Relaxed crystal structures

Ba2UHfO6 (C2/m), relaxed in r2SCAN+U:
{"group": "C2/m", "cell": {"a": 10.529, "b": 6.069, "c": 6.133, "beta": 125.45}, "sites": [["Ba", "4i", 0.2491, 0, 0.7512], ["U", "2a", 0, 0, 0], ["Hf", "2d", 0, 0.5, 0.5], ["O", "4i", 0.2595, 0, 0.3199], ["O", "8j", 0.0304, 0.2574, 0.7696]]}

Ba2YUO6 (Fm-3m), relaxed in r2SCAN+U:
{"group": "Fm-3m", "cell": {"a": 8.749}, "sites": [["Ba", "8c", 0.25, 0.25, 0.25], ["Y", "4a", 0, 0, 0], ["U", "4b", 0.5, 0.5, 0.5], ["O", "24e", 0.2549, 0, 0]]}

Sr2ScUO6 (Fm-3m), relaxed in r2SCAN+U:
{"group": "Fm-3m", "cell": {"a": 8.395}, "sites": [["Sr", "8c", 0.25, 0.25, 0.25], ["Sc", "4a", 0, 0, 0], ["U", "4b", 0.5, 0.5, 0.5], ["O", "24e", 0.2469, 0, 0]]}

Ba2ScPaO6 (Fm-3m), no spin, relaxed in r2SCAN+U:
{"group": "Fm-3m", "cell": {"a": 8.56}, "sites": [["Ba", "8c", 0.25, 0.25, 0.25], ["Sc", "4a", 0, 0, 0], ["Pa", "4b", 0.5, 0.5, 0.5], ["O", "24e", 0.2466, 0, 0]]}

Sr2AlUO6 (Fm-3m), relaxed in r2SCAN+U:
{"group": "Fm-3m", "cell": {"a": 8.082}, "sites": [["Sr", "8c", 0.25, 0.25, 0.25], ["Al", "4a", 0, 0, 0], ["U", "4b", 0.5, 0.5, 0.5], ["O", "24e", 0.2365, 0, 0]]}
